Relaxed structures: Ti5Ga2C3

One point defect at a time was put into Ti5Ga2C3: Ga-on-C antisite (site 2 of 2); Ti vacancy (site 1 of 3); Ti-on-Ga antisite. The perfect cell has 40 atoms. Its lattice was held, and the atoms relaxed.

Ti5Ga2C3 (R-3m), relaxed in r2SCAN:
{"group": "R-3m", "cell": {"a": 3.074, "c": 47.386}, "sites": [["C", "3b", 0, 0, 0.5], ["C", "6c", 0, 0, 0.3606], ["Ga", "6c", 0, 0, 0.0964], ["Ti", "3a", 0, 0, 0], ["Ti", "6c", 0, 0, 0.1908], ["Ti", "6c", 0, 0, 0.2835]]}

A neutral Ga-on-C antisite (site 2 of 2) in Ti5Ga2C3 (R-3m), 40-atom cell, relaxed in r2SCAN:
{"group": "R3m", "cell": {"a": 6.149, "c": 47.386}, "sites": [["C", "3a", 0, 0, 0.3626], ["C", "3a", 0, 0, 0.4997], ["C", "9b", 0.0003, 0.5001, 0.4995], ["C", "9b", 0.0008, 0.5004, 0.6398], ["C", "9b", 0.167, 0.334, 0.6949], ["Ga", "3a", 0, 0, 0.0971], ["Ga", "3a", 0, 0, 0.6378], ["Ga", "3a", 0, 0, 0.9002], ["Ga", "9b", 0.0131, 0.5065, 0.9029], ["Ga", "9b", 0.169, 0.3379, 0.4301], ["Ti", "3a", 0, 0, 0.0004], ["Ti", "3a", 0, 0, 0.1898], ["Ti", "3a", 0, 0, 0.2844], ["Ti", "3a", 0, 0, 0.7171], ["Ti", "3a", 0, 0, 0.8091], ["Ti", "9b", 0.0011, 0.5006, 0.1904], ["Ti", "9b", 0.0052, 0.5026, 0.7181], ["Ti", "9b", 0.0192, 0.5096, 0.0023], ["Ti", "9b", 0.1671, 0.3341, 0.1422], ["Ti", "9b", 0.1856, 0.3711, 0.6136]]}

A neutral Ga-on-C antisite (site 2 of 2) in Ti5Ga2C3 (R-3m), 40-atom cell, relaxed in PBEsol:
{"group": "R3m", "cell": {"a": 6.103, "c": 47.106}, "sites": [["C", "3a", 0, 0, 0.3626], ["C", "3a", 0, 0, 0.4996], ["C", "9b", 0.0002, 0.5001, 0.4995], ["C", "9b", 0.0006, 0.5003, 0.64], ["C", "9b", 0.1668, 0.3336, 0.6948], ["Ga", "3a", 0, 0, 0.0971], ["Ga", "3a", 0, 0, 0.6378], ["Ga", "3a", 0, 0, 0.9], ["Ga", "9b", 0.0096, 0.5048, 0.903], ["Ga", "9b", 0.1685, 0.3371, 0.4301], ["Ti", "3a", 0, 0, 0.0005], ["Ti", "3a", 0, 0, 0.1899], ["Ti", "3a", 0, 0, 0.2845], ["Ti", "3a", 0, 0, 0.717], ["Ti", "3a", 0, 0, 0.809], ["Ti", "9b", 0.0014, 0.5007, 0.1903], ["Ti", "9b", 0.0056, 0.5028, 0.7181], ["Ti", "9b", 0.0201, 0.51, 0.0025], ["Ti", "9b", 0.167, 0.3339, 0.1422], ["Ti", "9b", 0.1867, 0.3735, 0.6135]]}

A neutral Ti vacancy (site 1 of 3) in Ti5Ga2C3 (R-3m), 40-atom cell, relaxed in r2SCAN:
{"group": "R-3m", "cell": {"a": 6.149, "c": 47.386}, "sites": [["C", "3b", 0, 0, 0.5], ["C", "6c", 0, 0, 0.3599], ["C", "9d", 0, 0.5, 0.5], ["C", "18h", 0.0125, 0.5063, 0.362], ["Ga", "6c", 0, 0, 0.0963], ["Ga", "18h", 0.0103, 0.5052, 0.0966], ["Ti", "6c", 0, 0, 0.1913], ["Ti", "6c", 0, 0, 0.2823], ["Ti", "9e", 0, 0.5, 0], ["Ti", "18h", 0.0001, 0.5001, 0.8093], ["Ti", "18h", 0.0073, 0.5036, 0.7153]]}

A neutral Ti vacancy (site 1 of 3) in Ti5Ga2C3 (R-3m), 40-atom cell, relaxed in PBEsol:
{"group": "R-3m", "cell": {"a": 6.103, "c": 47.106}, "sites": [["C", "3b", 0, 0, 0.5], ["C", "6c", 0, 0, 0.3599], ["C", "9d", 0, 0.5, 0.5], ["C", "18h", 0.0111, 0.5056, 0.3617], ["Ga", "6c", 0, 0, 0.0962], ["Ga", "18h", 0.0074, 0.5037, 0.0965], ["Ti", "6c", 0, 0, 0.1912], ["Ti", "6c", 0, 0, 0.2826], ["Ti", "9e", 0, 0.5, 0], ["Ti", "18h", 0.0001, 0.5001, 0.8093], ["Ti", "18h", 0.0068, 0.5034, 0.7153]]}

A neutral Ti-on-Ga antisite in Ti5Ga2C3 (R-3m), 40-atom cell, relaxed in r2SCAN:
{"group": "R3m", "cell": {"a": 6.149, "c": 47.386}, "sites": [["C", "3a", 0, 0, 0.1402], ["C", "3a", 0, 0, 0.861], ["C", "3a", 0, 0, 0.9991], ["C", "9b", 0.1667, 0.3334, 0.1944], ["C", "9b", 0.1668, 0.3335, 0.3324], ["C", "9b", 0.1671, 0.3342, 0.4734], ["Ga", "3a", 0, 0, 0.5963], ["Ga", "9b", 0.0006, 0.5003, 0.5962], ["Ga", "9b", 0.1741, 0.3481, 0.7369], ["Ti", "3a", 0, 0, 0.2169], ["Ti", "3a", 0, 0, 0.3082], ["Ti", "3a", 0, 0, 0.4035], ["Ti", "3a", 0, 0, 0.5006], ["Ti", "3a", 0, 0, 0.6913], ["Ti", "3a", 0, 0, 0.783], ["Ti", "9b", 0.0003, 0.5001, 0.7842], ["Ti", "9b", 0.0013, 0.5007, 0.3087], ["Ti", "9b", 0.0017, 0.5008, 0.5003], ["Ti", "9b", 0.1667, 0.3335, 0.5502], ["Ti", "9b", 0.1671, 0.3342, 0.0233]]}

A neutral Ti-on-Ga antisite in Ti5Ga2C3 (R-3m), 40-atom cell, relaxed in PBEsol:
{"group": "R3m", "cell": {"a": 6.103, "c": 47.106}, "sites": [["C", "3a", 0, 0, 0.1401], ["C", "3a", 0, 0, 0.8608], ["C", "3a", 0, 0, 0.9993], ["C", "9b", 0.1667, 0.3334, 0.1941], ["C", "9b", 0.1667, 0.3334, 0.3327], ["C", "9b", 0.167, 0.334, 0.4733], ["Ga", "3a", 0, 0, 0.5963], ["Ga", "9b", 0.1667, 0.3335, 0.9295], ["Ga", "9b", 0.1731, 0.3463, 0.737], ["Ti", "3a", 0, 0, 0.2167], ["Ti", "3a", 0, 0, 0.3085], ["Ti", "3a", 0, 0, 0.4036], ["Ti", "3a", 0, 0, 0.5004], ["Ti", "3a", 0, 0, 0.6913], ["Ti", "3a", 0, 0, 0.783], ["Ti", "9b", 0.0008, 0.5004, 0.7841], ["Ti", "9b", 0.0011, 0.5006, 0.3088], ["Ti", "9b", 0.0015, 0.5007, 0.5002], ["Ti", "9b", 0.1667, 0.3335, 0.55], ["Ti", "9b", 0.1668, 0.3335, 0.0235]]}
